Relaxed structures from a DFT study of these cases:
- a 2-atom Mo cluster on α-cristobalite SiO2(101) with 2.4 OSiMe3 and 2.4 OH per nm²
- a single Mo adatom on α-cristobalite SiO2(101) with 2.4 OSiMe3 and 2.4 OH per nm²
- a 3-atom Mo cluster on α-cristobalite SiO2(101) with 2.4 OSiMe3 and 2.4 OH per nm²
- a 4-atom Mo cluster on α-cristobalite SiO2(101) with 2.4 OSiMe3 and 2.4 OH per nm²
- a 5-atom Mo cluster on α-cristobalite SiO2(101) with 2.4 OSiMe3 and 2.4 OH per nm²
- a 6-atom Mo cluster on α-cristobalite SiO2(101) with 2.4 OSiMe3 and 2.4 OH per nm²

They can include metastable forms and reference structures, such as a clean host or a free molecule. Learned potentials proposed many of the starting structures, and made any amorphous part.

A slab (C12H48Mo5O64Si36), relaxed in r2SCAN+rVV10 with the first 40 atoms held:
165
Lattice="12.8567 0 0 -2.0524 12.6918 0 0 0 30.6" pbc="T T F"
H 7.08 2.814 2
H 3.353 5.987 2
H -0.375 9.16 2
H 8.755 12.333 2
H 1.73 0.184 2.474
H 10.859 3.357 2.474
H 7.132 6.53 2.474
H 3.405 9.703 2.474
O 5.86 1.102 3.332
O 2.133 4.275 3.332
O 11.262 7.448 3.332
O 7.535 10.621 3.332
Si 6.589 2.542 3.355
Si 2.862 5.715 3.355
Si -0.866 8.888 3.355
Si 8.264 12.061 3.355
Si 2.254 0.294 3.843
O 9.266 0.518 3.774
Si 11.383 3.467 3.843
O 5.539 3.691 3.774
Si 7.656 6.64 3.843
O 1.812 6.864 3.774
Si 3.929 9.813 3.843
O 10.942 10.037 3.774
O 0 2.816 3.898
O 9.129 5.989 3.898
O 5.402 9.162 3.898
O 1.675 12.335 3.898
Si 5.232 0.017 4.345
O 2.383 1.84 4.29
Si 1.505 3.19 4.345
O 11.512 5.013 4.29
Si 10.634 6.363 4.345
O 7.785 8.186 4.29
Si 6.907 9.536 4.345
O 4.058 11.358 4.29
O 7.806 2.577 4.414
O 4.078 5.75 4.414
O 0.351 8.923 4.414
O 9.48 12.096 4.414
Si 9.104 1.728 4.83
Si 5.373 4.89 4.847
O 10.414 2.671 4.865
O 6.68 5.842 4.866
Si 1.65 8.062 4.851
O 2.952 9.019 4.868
Si 10.776 11.238 4.855
O -0.77 12.184 4.867
O 5.305 0.638 5.833
O 1.619 3.803 5.833
O 10.689 6.987 5.841
O 6.861 10.139 5.852
O 8.866 1.16 6.31
O 5.141 4.285 6.323
O 1.446 7.474 6.342
O 10.555 10.677 6.356
O 0.42 1.915 7.189
O 9.405 5.159 7.175
O 2.061 11.464 7.225
Si 4.794 0.246 7.306
Si 1.087 3.384 7.293
Si 10.156 6.587 7.313
O 5.736 8.313 7.379
Si 6.412 9.779 7.369
O 11.032 0.644 7.706
O -0.037 4.457 7.719
O 3.673 1.306 7.773
Si 9.55 1.266 7.761
O 7.267 3.723 7.789
Si 5.78 4.354 7.804
Si 2.046 7.516 7.845
O 9.105 7.691 7.836
O -0.181 10.184 7.831
O 3.543 6.932 7.89
Si -1.693 10.753 7.854
O 5.354 10.856 7.958
Si 12.508 0.98 8.268
O 9.652 2.79 8.311
Si 8.758 4.137 8.252
O 5.902 5.877 8.324
O 7.716 9.866 8.315
Si 1.338 10.463 8.257
O 5.996 0.293 8.378
O 2.264 3.41 8.402
O 11.367 6.518 8.382
Si 5.047 7.257 8.408
O 2.102 9.053 8.378
O -1.616 12.268 8.421
O 8.632 0.401 8.744
Si 3.553 2.525 8.835
O 4.858 3.476 8.797
Si -0.191 5.649 8.8
O 1.1 6.624 8.8
Si 8.929 8.946 8.844
O 10.279 9.842 8.848
Si 5.257 12.18 8.881
O 12.469 1.69 9.722
O 8.795 4.799 9.738
H 12.245 2.627 9.782
O 1.466 11.097 9.778
H 8.268 5.591 9.888
O 5.133 7.778 9.921
H 1.155 11.989 9.987
O -0.353 4.924 10.233
O 3.388 1.869 10.294
O 8.586 8.392 10.306
H 7.831 2.439 10.542
H 4.397 8.162 10.464
O 5.166 11.912 10.47
H 6.174 1.987 10.935
H 10.095 0.981 11.01
H 10.458 7.053 10.987
H 3.335 4.783 11.186
C 7.201 1.976 11.304
H -0.808 7.709 11.433
H 8.022 11.956 11.384
Mo 2.133 9.723 11.496
H 6.455 10.231 11.451
Si 7.806 0.249 11.66
C 9.673 0.234 11.685
H 0.76 2.842 11.701
H 9.963 3.911 11.682
H 4.893 4.158 11.699
C 11.271 6.985 11.707
Si 11.998 5.298 11.775
Si 3.193 2.389 11.873
C 3.824 4.144 11.929
Si 8.197 8.517 11.907
H 7.081 6.354 12.032
H 5.772 8.641 12.01
H 1.089 1.156 12.056
H 7.254 2.613 12.191
C 6.572 9.405 12.151
C 1.396 2.18 12.285
H 11.331 2.982 12.322
C 10.84 3.959 12.331
H 1.55 5.412 12.304
H 10.471 9.485 12.284
H 8.793 6.127 12.44
C 7.938 6.792 12.554
H 10.047 0.448 12.691
H 10.908 7.281 12.692
H 4.005 0.228 12.77
C 9.497 9.545 12.771
Mo 4.061 9.686 12.787
H 9.195 10.595 12.785
H 3.698 4.609 12.912
C 0.635 5.389 12.915
Mo 2.171 7.529 12.919
C 4.159 1.288 13.008
H 5.227 1.494 12.981
H 6.597 9.758 13.188
H 4.061 11.847 13.166
H 1.209 2.355 13.347
C 5.094 12.259 13.269
H 10.502 4.146 13.354
H 0.751 4.545 13.592
H 0.511 6.294 13.56
H 7.67 6.826 13.614
Mo 1.329 9.542 13.607
H 5.76 11.517 13.715
H 9.62 9.23 13.811
H 7.027 0.345 14.028
H 3.82 1.44 14.037
Mo 3.466 8.402 14.574

A slab (C12H48Mo5O64Si36), relaxed in r2SCAN+rVV10 with the first 40 atoms held:
165
Lattice="12.8567 0 0 -2.0524 12.6918 0 0 0 30.6" pbc="T T F"
H 7.08 2.814 2
H 3.353 5.987 2
H -0.375 9.16 2
H 8.755 12.333 2
H 1.73 0.184 2.474
H 10.859 3.357 2.474
H 7.132 6.53 2.474
H 3.405 9.703 2.474
O 5.86 1.102 3.332
O 2.133 4.275 3.332
O 11.262 7.448 3.332
O 7.535 10.621 3.332
Si 6.589 2.542 3.355
Si 2.862 5.715 3.355
Si -0.866 8.888 3.355
Si 8.264 12.061 3.355
Si 2.254 0.294 3.843
O 9.266 0.518 3.774
Si 11.383 3.467 3.843
O 5.539 3.691 3.774
Si 7.656 6.64 3.843
O 1.812 6.864 3.774
Si 3.929 9.813 3.843
O 10.942 10.037 3.774
O 0 2.816 3.898
O 9.129 5.989 3.898
O 5.402 9.162 3.898
O 1.675 12.335 3.898
Si 5.232 0.017 4.345
O 2.383 1.84 4.29
Si 1.505 3.19 4.345
O 11.512 5.013 4.29
Si 10.634 6.363 4.345
O 7.785 8.186 4.29
Si 6.907 9.536 4.345
O 4.058 11.358 4.29
O 7.806 2.577 4.414
O 4.078 5.75 4.414
O 0.351 8.923 4.414
O 9.48 12.096 4.414
Si 9.102 1.722 4.835
Si 5.378 4.892 4.849
Si 1.648 8.069 4.838
Si 10.778 11.232 4.849
O 10.413 2.666 4.868
O 6.681 5.846 4.864
O 2.956 9.017 4.864
O -0.779 12.196 4.868
O 1.498 3.825 5.841
O 10.697 7.011 5.819
O 6.957 10.166 5.839
O 5.271 0.599 5.853
O 8.863 1.131 6.313
O 5.2 4.298 6.34
O 1.418 7.483 6.317
O 10.593 10.614 6.331
O 9.577 5.102 7.19
O 5.778 8.306 7.22
O 0.465 1.949 7.316
Si 10.212 6.587 7.296
Si 6.479 9.757 7.328
Si 4.813 0.239 7.362
Si 1.093 3.448 7.359
O 2.052 11.481 7.365
O 11.066 0.608 7.654
O 3.596 6.92 7.687
Si 9.567 1.206 7.756
O 3.753 1.354 7.846
O 7.366 3.803 7.806
Si 5.865 4.39 7.814
Si 2.117 7.557 7.767
O 9.083 7.616 7.801
Si -1.651 10.626 7.826
O -0.14 10.071 7.868
O 5.4 10.825 7.882
O -0.011 4.45 7.986
Si 12.541 0.882 8.221
O 9.703 2.717 8.305
O 2.384 3.522 8.316
Si 8.885 4.113 8.271
O 5.931 5.92 8.337
O 11.464 6.646 8.31
Si 5.067 7.282 8.252
O 2.233 9.07 8.324
O 6.085 0.29 8.361
O 7.705 9.757 8.372
Si 1.355 10.435 8.391
O -1.593 12.169 8.359
O 8.7 0.326 8.78
Si 3.621 2.618 8.836
O 4.967 3.513 8.824
O 1.219 6.679 8.767
O 10.283 9.741 8.801
Si -0.134 5.807 8.876
Si 8.937 8.83 8.871
Si 5.306 12.114 8.854
O 12.524 1.369 9.798
O 9.012 4.711 9.766
O 5.016 7.893 9.752
H 4.665 8.78 9.879
O 1.394 11.028 9.889
H 8.549 5.521 10.002
H 12.022 2.136 10.094
O 3.341 2.112 10.332
O 8.69 8.202 10.313
O -0.336 5.497 10.44
H 0.599 11.178 10.445
O 5.158 11.65 10.388
H -0.177 8.644 10.571
H 7.348 2.035 10.82
H 6.619 6.018 10.937
H 5.66 1.553 10.97
H 11.048 8.228 11.106
Mo 10.692 12.252 11.238
H 2.242 7.039 11.316
H 1.028 3.88 11.398
C -0.753 8.199 11.386
C 6.628 1.525 11.469
H 4.014 4.945 11.506
H 6.687 9.985 11.481
H 9.627 0.264 11.817
C 7.248 6.209 11.811
Si -0.128 6.476 11.781
Si 8.02 7.919 11.833
Si 5.137 12.484 11.825
Si 3.135 2.677 11.867
H 5.322 3.858 11.941
H 7.964 5.394 11.935
H 5.658 8.642 11.999
H 0.717 2.295 12.146
C 1.38 3.17 12.146
C 6.626 9.121 12.143
C 4.284 4.108 12.156
C 1.674 6.712 12.19
H -0.522 8.806 12.292
H 3.594 0.281 12.411
H 6.565 2.105 12.392
H 3.074 11.305 12.478
H 2.147 5.818 12.591
C 6.845 12.666 12.596
H 6.584 6.169 12.68
Mo 10.494 9.944 12.847
H 10.834 5.313 12.864
H 1.756 7.499 12.947
Mo -0.56 12.29 12.917
C 3.51 1.213 13.005
H 10.009 7.211 13.032
C 4.034 11.512 12.958
H 1.295 3.635 13.132
C 9.346 8.076 13.077
H 7.132 11.718 13.067
Mo 9.507 12.189 13.053
H 4.225 4.466 13.188
C 11.836 5.623 13.168
H 6.688 9.477 13.174
H 8.792 10.498 13.245
H 4.5 10.552 13.184
H 8.836 0.765 13.35
H 4.471 1.302 13.516
H -0.478 4.726 13.467
H 2.773 1.141 13.837
H 3.845 12.022 13.905
H 11.741 6.272 14.041
H 8.887 8.085 14.074
Mo -1.421 10.979 14.561

A slab (C12H48Mo5O64Si36), relaxed in PBEsol with the first 40 atoms held:
165
Lattice="12.8567 0 0 -2.0524 12.6918 0 0 0 30.6" pbc="T T F"
H 7.08 2.814 2
H 3.353 5.987 2
H -0.375 9.16 2
H 8.755 12.333 2
H 1.73 0.184 2.474
H 10.859 3.357 2.474
H 7.132 6.53 2.474
H 3.405 9.703 2.474
O 5.86 1.102 3.332
O 2.133 4.275 3.332
O 11.262 7.448 3.332
O 7.535 10.621 3.332
Si 6.589 2.542 3.355
Si 2.862 5.715 3.355
Si -0.866 8.888 3.355
Si 8.264 12.061 3.355
Si 2.254 0.294 3.843
O 9.266 0.518 3.774
Si 11.383 3.467 3.843
O 5.539 3.691 3.774
Si 7.656 6.64 3.843
O 1.812 6.864 3.774
Si 3.929 9.813 3.843
O 10.942 10.037 3.774
O 0 2.816 3.898
O 9.129 5.989 3.898
O 5.402 9.162 3.898
O 1.675 12.335 3.898
Si 5.232 0.017 4.345
O 2.383 1.84 4.29
Si 1.505 3.19 4.345
O 11.512 5.013 4.29
Si 10.634 6.363 4.345
O 7.785 8.186 4.29
Si 6.907 9.536 4.345
O 4.058 11.358 4.29
O 7.806 2.577 4.414
O 4.078 5.75 4.414
O 0.351 8.923 4.414
O 9.48 12.096 4.414
Si 9.103 1.722 4.843
O 10.418 2.666 4.885
Si 5.379 4.891 4.862
O 6.688 5.845 4.881
Si 1.651 8.068 4.852
O 2.963 9.018 4.881
Si 10.781 11.232 4.861
O -0.772 12.196 4.884
O 1.526 3.841 5.842
O 10.686 6.991 5.843
O 5.253 0.585 5.874
O 6.978 10.151 5.855
O 8.83 1.129 6.323
O 1.422 7.488 6.342
O 5.195 4.3 6.364
O 10.593 10.619 6.352
O 0.52 1.907 7.243
O 9.604 5.054 7.226
O 5.825 8.251 7.228
Si 10.242 6.544 7.337
Si 6.511 9.713 7.347
Si 4.845 0.218 7.407
Si 1.13 3.416 7.357
O 2.097 11.45 7.438
O 11.086 0.594 7.563
O 3.619 6.91 7.701
Si 9.581 1.169 7.75
O 7.375 3.765 7.805
Si 5.872 4.368 7.841
Si 2.131 7.543 7.798
Si -1.63 10.635 7.849
O 9.111 7.556 7.903
O -0.116 10.081 7.869
O 5.409 10.765 7.906
O 3.787 1.311 7.958
O 0.003 4.392 8.003
Si 12.546 0.892 8.176
O 2.413 3.492 8.331
Si 8.89 4.068 8.303
O 11.507 6.601 8.346
Si 5.09 7.259 8.285
O 6.153 0.279 8.373
O 9.718 2.669 8.352
O 5.956 5.892 8.401
O 2.238 9.043 8.403
O 7.732 9.719 8.411
O -1.585 12.181 8.398
Si 1.362 10.423 8.468
O 8.77 0.247 8.792
O 1.264 6.623 8.799
O 10.325 9.725 8.831
Si 3.635 2.603 8.924
O 4.992 3.495 8.88
Si -0.092 5.745 8.913
Si 8.981 8.818 8.926
Si 5.349 12.065 8.876
O 12.478 1.479 9.721
O 8.994 4.643 9.816
O 5.045 7.884 9.789
H 4.626 8.755 9.896
H 11.819 2.147 9.98
H 8.501 5.45 10.048
O 1.375 10.956 9.99
O 3.322 2.171 10.439
O 8.773 8.253 10.419
O 5.2 11.588 10.414
O -0.279 5.411 10.483
H 0.594 11.299 10.51
H 0.205 8.599 10.709
H 7.616 1.967 10.988
H 11.332 8.319 11.017
H 5.883 1.567 11.057
H 6.798 5.912 11.134
Mo 10.732 12.45 11.171
C -0.512 8.171 11.428
H 2.37 6.746 11.506
H 6.487 9.794 11.471
C 6.839 1.468 11.592
Si -0.063 6.398 11.831
H 9.717 0.358 11.863
H 1.046 3.588 11.869
H 4.036 4.828 11.903
Si 8.073 7.924 11.897
Si 5.27 12.385 11.881
H 8.283 5.393 12.017
C 7.488 6.152 11.961
Si 3.239 2.486 12.067
H 5.399 3.71 12.136
H 5.675 8.401 12.221
C 6.596 9.004 12.227
C 4.365 3.924 12.441
C 1.725 6.455 12.35
H -0.375 8.757 12.373
H 6.767 2.017 12.545
H 1.311 12.611 12.45
H 0.689 2.064 12.633
C 1.489 2.883 12.595
H 3.196 11.222 12.606
C 7.016 12.461 12.569
H 7.428 11.425 12.702
H 2.087 5.501 12.758
H 10.686 5.542 12.84
Mo 1.425 0.152 12.863
H 6.892 6.057 12.885
Mo 10.777 10.316 12.888
H 4.793 0.732 12.958
C 3.708 0.916 12.957
H 10.373 7.932 12.98
C 4.191 11.409 13.039
Mo 9.454 12.264 12.975
H 1.837 7.222 13.135
C 11.736 5.633 13.159
H 6.704 9.477 13.216
H 4.661 10.432 13.229
C 9.333 8.185 13.256
H 12.105 4.619 13.389
H 8.994 0.284 13.547
H 4.36 4.155 13.519
H 1.5 3.367 13.586
H 9.205 9.248 13.658
H 3.4 0.923 14.03
H 4.059 11.91 14.011
H 11.768 6.225 14.088
H 9.109 7.549 14.129
Mo -1.44 11.512 14.6

A slab (C12H48Mo5O64Si36), relaxed in rev-vdW-DF2 with the first 40 atoms held:
165
Lattice="12.8567 0 0 -2.0524 12.6918 0 0 0 30.6" pbc="T T F"
H 7.08 2.814 2
H 3.353 5.987 2
H -0.375 9.16 2
H 8.755 12.333 2
H 1.73 0.184 2.474
H 10.859 3.357 2.474
H 7.132 6.53 2.474
H 3.405 9.703 2.474
O 5.86 1.102 3.332
O 2.133 4.275 3.332
O 11.262 7.448 3.332
O 7.535 10.621 3.332
Si 6.589 2.542 3.355
Si 2.862 5.715 3.355
Si -0.866 8.888 3.355
Si 8.264 12.061 3.355
Si 2.254 0.294 3.843
O 9.266 0.518 3.774
Si 11.383 3.467 3.843
O 5.539 3.691 3.774
Si 7.656 6.64 3.843
O 1.812 6.864 3.774
Si 3.929 9.813 3.843
O 10.942 10.037 3.774
O 0 2.816 3.898
O 9.129 5.989 3.898
O 5.402 9.162 3.898
O 1.675 12.335 3.898
Si 5.232 0.017 4.345
O 2.383 1.84 4.29
Si 1.505 3.19 4.345
O 11.512 5.013 4.29
Si 10.634 6.363 4.345
O 7.785 8.186 4.29
Si 6.907 9.536 4.345
O 4.058 11.358 4.29
O 7.806 2.577 4.414
O 4.078 5.75 4.414
O 0.351 8.923 4.414
O 9.48 12.096 4.414
Si 9.103 1.718 4.853
O 10.42 2.668 4.894
Si 5.379 4.888 4.867
O 6.689 5.848 4.892
Si 1.648 8.066 4.855
O 2.965 9.016 4.892
Si 10.78 11.227 4.871
O -0.77 12.196 4.894
O 10.679 7.026 5.83
O 5.263 0.603 5.867
O 1.508 3.835 5.851
O 6.961 10.168 5.854
O 8.857 1.111 6.336
O 1.395 7.468 6.337
O 5.197 4.276 6.361
O 10.594 10.594 6.358
O 9.587 5.075 7.192
O 5.782 8.275 7.218
O 0.473 1.919 7.293
Si 10.211 6.576 7.317
Si 6.466 9.744 7.345
Si 4.801 0.229 7.385
Si 1.091 3.43 7.371
O 2.052 11.453 7.38
O 11.082 0.548 7.67
O 3.603 6.861 7.67
Si 9.582 1.165 7.784
O 7.383 3.749 7.829
Si 5.877 4.356 7.841
Si 2.123 7.523 7.785
O 3.721 1.331 7.887
O 9.058 7.574 7.876
O -0.127 10.016 7.91
Si -1.636 10.608 7.863
O 5.364 10.803 7.902
O -0.042 4.42 7.999
Si 12.561 0.863 8.245
O 9.743 2.683 8.345
Si 8.909 4.079 8.291
O 11.471 6.65 8.335
Si 5.068 7.246 8.259
O 6.079 0.3 8.394
O 2.373 3.522 8.358
O 5.967 5.896 8.371
O 2.273 9.037 8.363
O 7.683 9.748 8.42
Si 1.374 10.406 8.437
O -1.539 12.159 8.391
O 8.708 0.29 8.82
O 1.239 6.636 8.805
O 10.282 9.726 8.848
Si 3.607 2.602 8.892
O 4.973 3.489 8.869
Si -0.137 5.777 8.908
Si 8.925 8.826 8.922
Si 5.29 12.095 8.892
O 12.549 1.407 9.812
O 9.043 4.696 9.793
O 4.988 7.864 9.77
H 4.513 8.706 9.885
H 8.646 5.566 9.967
O 1.441 10.98 9.951
H 11.967 2.136 10.093
O 3.335 2.109 10.402
O 8.679 8.223 10.402
H -0.147 8.58 10.44
O 5.134 11.626 10.433
O -0.347 5.467 10.481
H 0.66 11.254 10.498
H 7.483 2.023 10.912
H 6.597 5.889 10.948
H 11.074 8.278 11.029
H 5.76 1.609 11.051
C -0.72 8.217 11.306
H 1.009 3.899 11.448
H 2.273 6.911 11.383
H 6.384 9.831 11.406
Mo 10.761 12.362 11.367
C 6.733 1.535 11.555
H 4.03 4.971 11.577
C 7.222 6.118 11.823
Si -0.146 6.502 11.804
Si 7.867 7.872 11.831
H 9.63 0.386 11.918
Si 3.118 2.694 11.947
H 7.996 5.345 11.932
Si 5.168 12.456 11.891
H 5.326 3.849 12.031
H -0.478 8.921 12.138
H 0.687 2.325 12.24
C 1.358 3.205 12.224
C 4.284 4.124 12.233
H 5.494 8.485 12.153
C 6.446 9.033 12.157
C 1.655 6.713 12.274
H 6.689 2.108 12.495
H 3.539 0.269 12.551
H 3.051 11.353 12.562
C 6.904 12.546 12.628
H 6.566 6.04 12.706
H 2.078 5.853 12.805
H 7.294 11.522 12.835
H 10.676 5.535 12.855
H 1.734 7.592 12.935
H 10.123 7.775 13.014
Mo 10.554 10.146 12.968
C 4.029 11.526 13.038
C 3.523 1.248 13.107
H 6.58 9.496 13.146
Mo -0.574 12.469 13.099
H 1.272 3.698 13.205
C 11.712 5.721 13.176
Mo 9.445 12.215 13.154
H 4.216 4.48 13.274
C 9.074 8.014 13.26
H 4.454 10.543 13.283
H 4.537 1.329 13.527
H -0.709 4.751 13.455
H 8.871 0.431 13.566
H 8.964 9.027 13.753
H 2.864 1.235 14.015
H 3.864 12.063 13.984
H 11.692 6.358 14.074
H 8.81 7.308 14.064
Mo -1.541 11.172 14.766

A slab (C12H48Mo6O64Si36), relaxed in r2SCAN+rVV10 with the first 40 atoms held:
166
Lattice="12.8567 0 0 -2.0524 12.6918 0 0 0 30.6" pbc="T T F"
H 7.08 2.814 2
H 3.353 5.987 2
H -0.375 9.16 2
H 8.755 12.333 2
H 1.73 0.184 2.474
H 10.859 3.357 2.474
H 7.132 6.53 2.474
H 3.405 9.703 2.474
O 5.86 1.102 3.332
O 2.133 4.275 3.332
O 11.262 7.448 3.332
O 7.535 10.621 3.332
Si 6.589 2.542 3.355
Si 2.862 5.715 3.355
Si -0.866 8.888 3.355
Si 8.264 12.061 3.355
Si 2.254 0.294 3.843
O 9.266 0.518 3.774
Si 11.383 3.467 3.843
O 5.539 3.691 3.774
Si 7.656 6.64 3.843
O 1.812 6.864 3.774
Si 3.929 9.813 3.843
O 10.942 10.037 3.774
O 0 2.816 3.898
O 9.129 5.989 3.898
O 5.402 9.162 3.898
O 1.675 12.335 3.898
Si 5.232 0.017 4.345
O 2.383 1.84 4.29
Si 1.505 3.19 4.345
O 11.512 5.013 4.29
Si 10.634 6.363 4.345
O 7.785 8.186 4.29
Si 6.907 9.536 4.345
O 4.058 11.358 4.29
O 7.806 2.577 4.414
O 4.078 5.75 4.414
O 0.351 8.923 4.414
O 9.48 12.096 4.414
Si 9.106 1.721 4.839
Si 5.379 4.893 4.845
Si 1.647 8.07 4.836
O 10.411 2.672 4.868
O 6.681 5.848 4.866
O 2.958 9.014 4.866
Si 10.777 11.231 4.86
O -0.778 12.193 4.867
O 5.241 0.626 5.84
O 1.515 3.816 5.84
O 10.678 7.01 5.825
O 6.972 10.162 5.839
O 8.905 1.121 6.322
O 5.197 4.298 6.333
O 1.397 7.492 6.316
O 10.592 10.628 6.35
O 9.483 5.164 7.21
O 5.69 8.357 7.202
Si 4.721 0.289 7.334
O 0.347 2.008 7.323
Si 1.035 3.475 7.341
Si 10.155 6.634 7.303
Si 6.422 9.794 7.311
O 1.945 11.538 7.326
O 3.533 6.935 7.731
O 11.028 0.603 7.839
Si 9.541 1.226 7.8
O 3.679 1.43 7.798
Si 5.821 4.424 7.818
Si 2.065 7.607 7.777
O 9.052 7.705 7.791
O 5.346 10.904 7.777
O 7.317 3.823 7.88
O -0.056 4.548 7.862
O -0.19 10.075 7.942
Si -1.679 10.694 7.864
Si 5.012 7.322 8.245
O 5.987 0.341 8.336
Si 12.533 0.924 8.312
O 9.676 2.759 8.29
Si 8.846 4.144 8.296
O 5.897 5.971 8.295
O 2.216 9.13 8.292
O -1.551 12.246 8.32
O 2.282 3.55 8.359
O 11.382 6.68 8.351
O 7.605 9.782 8.412
Si 1.316 10.487 8.396
O 8.591 0.387 8.789
Si 3.552 2.663 8.833
O 4.882 3.585 8.818
Si -0.184 5.837 8.836
O 1.13 6.773 8.786
O 10.208 9.84 8.839
Si 5.208 12.154 8.792
Si 8.885 8.902 8.877
O 4.998 7.934 9.748
O 9.024 4.727 9.795
O 12.597 1.542 9.85
H 4.551 8.775 9.895
O 1.424 11.084 9.886
H 12.169 2.397 9.999
H 8.522 5.507 10.05
O 3.323 2.133 10.327
O 8.662 8.252 10.331
O 5.012 11.624 10.3
O -0.344 5.38 10.373
H 0.641 11.323 10.444
H 6.508 5.984 10.562
H 7.493 2.011 10.695
H -0.38 8.558 10.767
H 5.789 1.655 10.972
H 10.813 7.915 11.033
H 6.305 9.787 11.222
H 1.988 7.277 11.332
C 6.787 1.559 11.398
H 1.074 3.816 11.419
H 4.062 5.017 11.353
C -1.032 7.973 11.435
C 6.974 6.192 11.524
H 7.532 11.796 11.456
H 5.402 3.945 11.734
Si 7.795 7.855 11.699
Si 5.195 12.478 11.713
Mo 0.202 0.405 11.835
H 7.625 5.362 11.806
Si -0.229 6.311 11.752
Si 3.244 2.738 11.864
C 4.379 4.199 12.006
C 6.53 9.158 12.081
Mo -1.454 10.387 12.095
H 9.51 0.771 12.151
C 1.525 6.764 12.179
C 7.017 12.456 12.189
H 6.833 2.143 12.321
C 1.526 3.294 12.263
H 6.161 6.2 12.253
H 3.815 0.418 12.402
H 5.598 8.686 12.402
H 2.164 5.931 12.46
H -1.022 8.392 12.48
H 0.859 2.481 12.608
H 3.173 11.388 12.597
H 10.734 5.083 12.716
Mo 9.357 11.96 12.748
H 6.892 9.789 12.895
C 3.803 1.353 12.996
H 4.384 4.579 13.032
H 1.501 7.474 13.012
C 4.169 11.609 12.99
H 1.57 3.988 13.107
C 11.726 5.37 13.073
H 9.621 6.866 13.098
C 8.893 7.669 13.184
Mo -0.097 12.149 13.17
H 7.092 12.057 13.215
H -0.61 4.449 13.337
H 4.63 10.657 13.256
H 4.821 1.465 13.367
H 9.426 8.616 13.358
H 3.139 1.283 13.877
H 4.058 12.191 13.906
H 11.607 5.965 13.982
H 8.254 7.456 14.047
Mo 10.802 10.472 14.248
Mo 0.25 0.058 14.567
